Relaxed structures: Fm-3m CoSi2(111) on P42/nmc ZrO2(101)

2 cells of CoSi2(111) on 1 of ZrO2(101), with [10-1] along [010]; the film is strained by −2.7% and −4.2% in the plane and +3.1% along its normal. The learned potential PET-MAD placed the film on the substrate, for up to three pairs of terminations. DFT then relaxed up to 6 Å on each side of the interface, with the rest of the substrate held and the rest of the film rigid, and the same atoms of each slab alone.

The strained slab of Fm-3m CoSi2(111) alone (8 Co and 16 Si atoms), relaxed in r2SCAN+rVV10:
24
Lattice="3.5958 0 0 0 6.3232 0 0 0 24" pbc="T T F"
Si 1.796 3.141 6.457
Si 3.594 6.302 6.457
Co 1.796 1.047 7.207
Co 3.594 4.208 7.207
Si 3.594 2.113 8.084
Si 1.796 5.275 8.084
Si 1.797 1.045 9.528
Si 3.595 4.206 9.528
Co 3.595 2.117 10.396
Co 1.797 5.279 10.396
Si 3.595 0.025 11.27
Si 1.797 3.186 11.27
Si 3.595 2.122 12.724
Si 1.797 5.284 12.724
Co 3.593 0.028 13.572
Co 1.795 3.19 13.572
Si 1.797 1.095 14.416
Si 3.595 4.257 14.416
Si 3.594 0.029 15.872
Si 1.796 3.191 15.872
Co 1.795 1.093 16.736
Co 3.592 4.255 16.736
Si 3.593 2.161 17.419
Si 1.795 5.323 17.419
